Relaxed structures from a DFT study of interstitial H near the interface of nitrided SiO2 on the polar faces of 4H-SiC

They can include metastable forms and reference structures, such as a clean host or a free molecule. Learned potentials proposed many of the starting structures, and made any amorphous part.

A periodic cell (C166H7N26O124Si244, net moment 1 μB), relaxed in HSE06:
567
Lattice="10.6704 11.089 0 -11.524 11.089 0 -0.4669 -0.38 26.8402" pbc="T T T"
C -3.521 11.785 0.561
C 7.566 11.78 0.573
C 3.298 7.288 0.705
C 0.213 7.94 0.7
C -9.487 13.146 0.729
C 1.619 13.147 0.741
C 2.871 18.375 0.709
C -0.211 19.025 0.686
C -0.966 2.933 0.819
C -4.75 6.513 0.779
C -1.379 14.024 0.826
C -5.176 17.604 0.755
C 1.217 5.056 0.886
N -2.717 8.784 0.92
N 8.374 8.783 0.915
N -5.685 9.563 0.899
N 5.406 9.567 0.9
N -0.544 10.968 0.93
N 10.546 10.966 0.921
N -6.511 12.464 0.948
C 0.796 16.144 0.899
N -1.846 5.821 1.036
N -8.644 10.245 0.965
N 2.453 10.249 0.974
N 4.583 12.466 0.962
N -4.42 14.695 0.991
N 6.67 14.695 1.002
N -7.326 15.372 0.995
N 3.771 15.371 1.014
N -2.271 16.909 1.034
Si -6.065 7.851 1.31
Si 5.032 7.853 1.305
Si -1.045 9.285 1.322
Si -3.987 10.005 1.281
Si 7.104 10.004 1.286
Si -1.785 12.221 1.337
Si 9.305 12.218 1.334
Si 1.569 19.634 1.348
Si -1.475 20.37 1.31
Si 0.767 3.329 1.441
Si 2.948 5.516 1.443
Si -3.046 7.075 1.433
Si 1.996 8.548 1.35
Si -6.955 10.756 1.385
Si 4.14 10.759 1.396
Si -9.945 11.41 1.377
Si 1.157 11.414 1.391
Si -4.834 12.989 1.365
Si 6.257 12.99 1.379
Si -7.76 13.677 1.382
Si 3.339 13.677 1.404
Si -5.676 15.866 1.447
Si -3.474 18.162 1.426
Si -2.319 4.134 1.455
Si -0.159 6.247 1.49
Si 0.349 14.417 1.458
Si -2.74 15.223 1.453
Si 5.418 15.865 1.469
Si 2.524 16.604 1.459
Si -0.584 17.335 1.488
C -6.107 7.772 3.222
C 4.99 7.776 3.216
C 1.988 8.501 3.248
C -0.972 9.243 3.235
C -3.968 10.032 3.206
C 7.124 10.03 3.208
C -1.839 12.225 3.24
C 9.251 12.223 3.233
C 1.562 19.584 3.244
C -1.401 20.325 3.224
C 0.741 3.335 3.306
C -2.27 4.088 3.32
C 2.878 5.568 3.308
C -0.124 6.29 3.338
C -3.121 7.059 3.303
C -6.959 10.735 3.266
C 4.136 10.738 3.279
C -9.951 11.469 3.263
C 1.149 11.474 3.28
C -4.813 12.947 3.256
C 6.278 12.948 3.269
C -7.815 13.683 3.272
C 3.282 13.683 3.296
C 0.32 14.423 3.325
C -2.692 15.177 3.32
C -5.669 15.922 3.313
C 5.424 15.918 3.333
C 2.452 16.653 3.325
C -0.549 17.376 3.34
C -3.548 18.146 3.299
Si 0.293 1.607 3.896
Si 2.447 3.833 3.92
Si -0.556 4.563 3.936
Si -3.546 5.331 3.942
Si 4.579 6.067 3.914
Si 1.585 6.792 3.921
Si -1.412 7.543 3.924
Si -4.403 8.301 3.877
Si 6.694 8.299 3.876
Si -7.393 9.007 3.876
Si 3.704 9.01 3.881
Si 0.719 9.746 3.899
Si -2.262 10.493 3.869
Si 8.833 10.486 3.858
Si -5.252 11.232 3.889
Si 5.844 11.232 3.901
Si -8.243 11.961 3.9
Si 2.854 11.963 3.925
Si -0.13 12.698 3.917
Si -3.118 13.444 3.909
Si 7.973 13.444 3.909
Si -6.101 14.182 3.903
Si 4.992 14.18 3.931
Si 2.022 14.921 3.949
Si -0.979 15.651 3.948
Si -3.969 16.417 3.938
Si 4.149 17.154 3.934
Si 1.159 17.876 3.93
Si -1.837 18.626 3.923
Si 0.29 20.828 3.882
C 0.285 1.614 5.783
C 2.432 3.843 5.8
C -0.563 4.577 5.812
C -3.555 5.331 5.82
C 4.567 6.072 5.797
C 1.573 6.803 5.807
C -1.422 7.548 5.807
C -4.415 8.289 5.781
C 6.683 8.288 5.78
C -7.398 9.009 5.779
C 3.697 9.014 5.787
C 0.716 9.754 5.8
C -2.271 10.494 5.776
C 8.823 10.484 5.761
C -5.26 11.233 5.785
C 5.834 11.234 5.798
C -8.248 11.968 5.788
C 2.849 11.972 5.819
C -0.137 12.707 5.812
C -3.121 13.447 5.8
C 7.968 13.446 5.8
C -6.106 14.189 5.788
C 4.983 14.187 5.822
C 2.005 14.929 5.834
C -0.983 15.662 5.83
C -3.974 16.414 5.818
C 4.135 17.156 5.821
C 1.15 17.884 5.82
C -1.843 18.626 5.811
C 0.288 20.83 5.776
Si 0.721 3.342 6.41
Si -2.279 4.091 6.415
Si 2.86 5.573 6.412
Si -0.143 6.313 6.415
Si -3.133 7.058 6.427
Si -6.116 7.791 6.425
Si 4.979 7.793 6.42
Si 1.994 8.524 6.433
Si -0.992 9.27 6.425
Si -3.982 10.007 6.41
Si 7.114 10.005 6.412
Si -6.969 10.736 6.409
Si 4.128 10.738 6.431
Si -9.958 11.465 6.394
Si 1.143 11.479 6.439
Si -1.845 12.215 6.424
Si 9.247 12.203 6.398
Si -4.832 12.956 6.412
Si 6.262 12.955 6.435
Si -7.813 13.696 6.403
Si 0.296 14.431 6.449
Si -2.697 15.175 6.43
Si -5.687 15.919 6.417
Si 5.409 15.919 6.441
Si -0.56 17.394 6.437
Si -3.557 18.144 6.422
Si 1.569 19.609 6.425
Si -1.419 20.352 6.412
Si 3.276 13.694 6.455
Si 2.429 16.656 6.451
C 0.714 3.347 8.289
C -2.292 4.1 8.285
C -5.271 4.832 8.326
C 2.852 5.577 8.286
C -0.155 6.322 8.289
C -3.137 7.056 8.318
C -6.124 7.787 8.312
C 4.968 7.792 8.307
C -9.107 8.524 8.318
C 1.984 8.528 8.328
C -0.997 9.275 8.315
C -3.99 10.006 8.299
C 7.104 10.007 8.302
C -6.976 10.739 8.301
C 4.119 10.743 8.328
C -9.963 11.464 8.271
C 1.14 11.488 8.333
C -1.849 12.221 8.312
C 9.239 12.202 8.274
C -4.841 12.963 8.294
C 6.251 12.962 8.324
C -7.817 13.701 8.276
C 3.264 13.702 8.346
C 0.288 14.439 8.336
C -2.706 15.182 8.31
C -5.703 15.921 8.299
C 2.42 16.655 8.339
C -0.566 17.398 8.321
C -3.564 18.145 8.31
C -1.424 20.359 8.301
Si -0.139 -0.095 8.929
Si -1.028 2.847 8.863
Si -3.987 3.604 8.945
Si 4.111 4.336 8.927
Si 1.14 5.107 8.884
Si -1.85 5.816 8.934
Si 6.244 6.558 8.928
Si -2.706 8.784 8.939
Si 8.391 8.787 8.929
Si -5.699 9.506 8.939
Si -8.688 10.252 8.939
Si -3.565 11.732 8.926
Si 7.535 11.729 8.937
Si -6.55 12.47 8.919
Si -9.514 13.175 8.878
Si -1.426 13.951 8.941
Si -4.42 14.693 8.92
Si -2.276 16.91 8.937
Si -0.151 19.127 8.946
Si -4.846 6.558 8.951
Si -7.828 7.292 8.96
Si 3.264 7.292 8.953
Si 0.27 8.034 8.954
Si 5.398 9.508 8.951
Si 2.41 10.251 8.97
Si -0.564 10.996 8.955
Si 4.539 12.472 8.969
Si 1.558 13.21 8.991
Si 3.7 15.425 8.978
Si 0.71 16.167 8.97
C -1.041 2.845 10.708
C 1.132 5.119 10.743
C -9.513 13.162 10.737
C -0.139 -0.084 10.833
C -3.982 3.611 10.836
C 4.093 4.337 10.822
C -1.851 5.814 10.834
C -4.846 6.56 10.847
C 6.233 6.557 10.815
C -2.711 8.793 10.829
C 8.385 8.8 10.815
C -5.712 9.498 10.835
C -8.696 10.256 10.84
C -3.578 11.737 10.81
C 7.53 11.738 10.83
C -6.563 12.478 10.806
C -1.438 13.96 10.825
C -4.434 14.704 10.8
C -2.277 16.918 10.828
C -0.163 19.14 10.841
C -7.838 7.288 10.857
C 3.248 7.283 10.857
C 0.252 8.03 10.86
C 5.384 9.501 10.851
C 2.398 10.246 10.872
C -0.565 11.005 10.852
C 4.521 12.482 10.868
C 1.541 13.222 10.908
C 3.706 15.43 10.877
C 0.706 16.174 10.868
Si 0.702 3.344 11.133
Si -1.418 1.156 11.432
Si -2.254 4.076 11.434
Si -3.131 7.063 11.436
Si -4.011 10.014 11.438
Si -6.982 10.755 11.428
Si -1.866 12.235 11.426
Si -4.863 12.982 11.415
Si 6.243 12.979 11.447
Si -7.858 13.701 11.44
Si -2.726 15.189 11.42
Si -5.727 15.921 11.428
Si -3.576 18.16 11.398
Si -5.248 4.837 11.492
Si 2.806 5.553 11.479
Si -0.148 6.288 11.486
Si -6.136 7.769 11.496
Si 4.952 7.764 11.487
Si -9.124 8.53 11.456
Si 1.956 8.508 11.483
Si -1.01 9.291 11.473
Si 7.093 10.017 11.45
Si 4.11 10.746 11.474
Si -9.966 11.49 11.498
Si 1.133 11.487 11.533
Si 3.243 13.729 11.541
Si 0.243 14.463 11.514
Si 2.419 16.649 11.502
Si -0.569 17.417 11.484
Si -1.438 20.386 11.461
C 0.701 3.332 12.855
C -3.591 18.169 13.244
C -1.399 1.182 13.328
C -2.213 4.061 13.347
C -3.122 7.075 13.299
C -9.125 8.542 13.325
C -4.031 10.019 13.32
C 7.084 10.028 13.333
C -6.98 10.76 13.302
C -1.894 12.242 13.288
C -4.885 13 13.28
C 6.234 12.989 13.312
C -7.886 13.709 13.345
C -2.762 15.2 13.299
C -5.744 15.926 13.316
C -5.197 4.849 13.406
C 2.774 5.512 13.416
C -0.157 6.263 13.439
C 4.926 7.735 13.408
C -6.148 7.753 13.43
C 1.938 8.491 13.366
C -1.022 9.322 13.377
C 4.105 10.741 13.361
C 0.183 14.499 13.426
C 2.431 16.641 13.387
C -0.565 17.453 13.393
C -1.463 20.418 13.371
C -9.975 11.496 13.503
C 1.145 11.485 13.48
C 3.219 13.765 13.46
Si -4.043 16.452 13.821
Si 0.327 1.845 13.884
Si -2.711 2.371 13.916
Si 2.174 3.743 13.868
Si -0.397 4.389 13.886
Si -3.439 5.346 13.922
Si 3.652 9.004 13.921
Si -7.416 9.055 13.897
Si -2.352 10.548 13.924
Si 8.777 10.569 13.948
Si -5.299 11.278 13.914
Si 5.81 11.264 13.943
Si -3.176 13.477 13.892
Si -1.914 18.697 13.904
Si 4.487 5.972 14.047
Si -1.445 7.593 13.95
Si -4.419 8.285 13.966
Si 6.659 8.285 13.954
Si -8.229 11.99 13.982
Si 2.877 12.009 14.036
Si -0.207 12.733 13.976
Si -6.162 14.227 13.961
Si 4.988 14.232 14.012
Si -1.119 15.759 13.998
Si 1.212 17.899 14.01
Si -6.536 5.992 14.08
Si 1.536 6.746 14.078
Si -10.432 9.713 14.061
Si 0.684 9.737 14.056
Si 1.851 15.014 14.146
C 0.708 3.303 15.167
H -4.388 8.288 15.446
H 6.682 8.284 15.431
O -3.965 16.602 15.439
O -3.111 5.459 15.53
O 3.462 8.971 15.542
O -7.598 9.197 15.519
O -3.166 13.295 15.529
O -2.715 2.2 15.552
O -2.588 10.742 15.556
O 8.555 10.739 15.588
O -7.92 12.082 15.6
O -1.46 16.024 15.623
N -2.139 18.707 15.613
O 4.508 5.662 15.686
N -1.596 7.777 15.663
N -5.253 11.519 15.655
N 5.883 11.491 15.684
O 3.213 12.066 15.659
N -6.185 14.198 15.724
O 4.202 16.731 15.72
N 1.621 17.973 15.724
N 0.699 9.44 15.795
N 4.987 14.172 15.771
N 0.241 20.319 15.774
N 1.636 6.825 15.856
C 1.317 15.227 16.03
Si -2.59 17.119 16.146
Si -8.889 8.518 16.21
Si -3.633 11.857 16.159
Si 7.504 11.852 16.182
H 0.525 14.487 16.189
H 0.695 3.277 16.254
Si 2.1 8.479 16.266
Si 4.651 12.536 16.301
Si -6.5 12.562 16.261
Si -2.061 6.306 16.419
O -0.686 5.437 16.667
Si -0.633 8.774 16.695
H 2.116 14.88 16.683
Si -6.54 15.574 16.728
Si -0.94 19.359 16.652
Si 4.702 15.559 16.757
Si 0.895 16.895 16.908
Si 0.634 6.272 17.175
O -0.377 17.924 17.234
O -4.828 5.137 17.694
O 0.023 7.683 17.72
O -3.626 11.957 17.737
O -5.45 16.226 17.748
O -3.028 17.259 17.674
O -2.758 6.729 17.782
O -8.614 8.542 17.768
O 2.501 8.565 17.796
O -1.342 9.684 17.832
O 7.53 11.985 17.759
O -7.64 14.981 17.82
O -6.655 12.58 17.877
O 4.55 12.562 17.918
O 3.681 15.003 17.939
O -1.38 20.106 18.022
Si -4.098 6.291 18.543
Si -4.452 17.282 18.451
O 1.197 5.667 18.595
O 6.373 7.665 18.558
O 1.119 16.621 18.568
O -5.017 7.608 18.702
O -11.171 11.401 18.708
Si -7.58 13.629 18.729
O 0.114 11.581 18.76
Si 3.712 13.634 18.818
O -9.063 12.997 18.915
O 2.236 13.034 19.063
O 6.088 10.296 19.244
Si -0.981 10.464 19.198
Si 7.327 11.352 19.219
Si -3.829 11.457 19.247
Si -1.381 21.204 19.195
Si -8.586 8.826 19.336
O -4.922 10.253 19.31
Si 2.605 8.808 19.365
O 8.635 10.485 19.521
Si -9.816 11.731 19.544
Si 5.731 8.742 19.6
O -8.912 10.388 19.561
O 2.337 10.383 19.631
Si 1.466 11.754 19.639
Si -5.481 8.774 19.718
O -2.371 11.012 19.747
O 4.14 8.52 19.754
O -3.557 5.728 19.946
O -7.079 8.671 19.861
O -3.958 16.84 19.916
Si 0.428 17.325 19.907
Si 0.759 6.363 20.035
O -1.207 17.081 20.018
O 1.021 18.858 19.957
O 1.552 7.801 20.095
O -4.146 12.772 20.12
O -0.877 6.197 20.155
O 7.267 12.645 20.186
O -6.969 13.813 20.208
O 4.37 13.834 20.264
O -0.338 9.785 20.563
Si -2.581 16.496 20.697
O -0.769 20.764 20.655
Si -2.193 5.451 20.773
O -2.551 14.867 20.832
O -2.027 3.824 20.86
O 6.337 8.429 21.056
O -10.248 11.949 21.104
O -4.896 8.405 21.167
O 0.997 11.94 21.191
Si -3.617 13.742 21.313
Si -2.995 2.611 21.352
O 1.254 5.639 21.405
O 0.91 16.732 21.351
Si -6.404 13.663 21.712
Si -10.86 10.628 21.848
Si 0.224 10.655 21.84
Si 4.859 13.644 21.784
O -4.989 14.449 21.833
O 6.299 14.372 21.897
O -3.429 10.348 22.109
O 7.7 10.41 22.116
O -2.475 6.038 22.242
O -6.066 12.136 22.162
O 5.134 12.097 22.172
O -2.818 17.123 22.168
Si 6.715 9.171 22.42
Si -4.45 9.168 22.499
O -2.924 12.869 22.491
O -2.275 1.791 22.551
O -7.522 14.169 22.748
O -9.717 9.95 22.773
O 1.262 9.889 22.823
O -0.986 11.132 22.771
O 3.742 14.163 22.813
O -0.503 -0.08 22.87
Si 1.336 5.764 23.01
Si -2.548 11.375 22.983
Si 8.621 11.353 23.044
Si 0.971 16.825 22.958
O 5.429 9.744 23.212
O 7.475 8.11 23.322
O -5.697 9.814 23.285
O -3.709 8.109 23.417
Si -3.683 17.645 23.415
Si -3.323 6.559 23.492
O 2.37 6.916 23.459
Si 4.93 11.241 23.526
O 1.535 15.407 23.456
O 1.986 17.978 23.452
O 1.891 4.365 23.557
Si -6.186 11.322 23.554
O -4.662 5.674 23.698
O -5.037 16.786 23.661
O -0.409 17.126 23.744
O -0.052 6.086 23.764
O 3.36 11.23 23.812
O -7.731 11.296 23.933
Si 3.238 3.646 24.042
Si 2.858 14.716 24.038
Si 2.077 10.334 24.156
Si -9.006 10.359 24.172
O -2.911 11.057 24.546
O 8.204 11.036 24.59
O -6.472 7.31 24.709
O 4.628 7.292 24.654
O -2.789 17.604 24.74
O 4.283 4.656 24.753
Si 5.367 5.855 24.808
O -2.421 6.521 24.812
Si -8.07 7.507 24.802
Si 3.037 7.507 24.795
O 5.737 11.872 24.802
O -5.343 11.977 24.79
O 3.813 15.764 24.811
Si -5.764 5.857 24.854
O -8.515 9.035 24.931
O 2.606 9.038 24.94
Si -0.941 6.026 25.115
O -9.972 11.225 25.128
O 1.16 11.226 25.135
O -8.846 13.628 25.085
O 2.279 13.613 25.073
Si -1.318 17.109 25.083
O -0.03 2.151 25.233
O -0.425 13.245 25.239
O -2.801 2.312 25.361
O -3.187 13.42 25.356
O -1.114 4.447 25.485
Si -3.884 11.936 25.517
Si 7.195 11.904 25.533
O -1.505 15.544 25.494
Si 1.454 1.653 25.691
Si 1.054 12.74 25.698
Si -1.35 2.887 25.839
Si -1.742 13.985 25.847
O 2.589 6.7 26.138
O -0.276 7.122 26.15
O 2.143 17.791 26.144
O -0.689 18.212 26.134
O -4.955 5.872 26.243
O -5.375 16.976 26.216
H 0.789 4.681 26.637
H 0.374 15.764 26.651
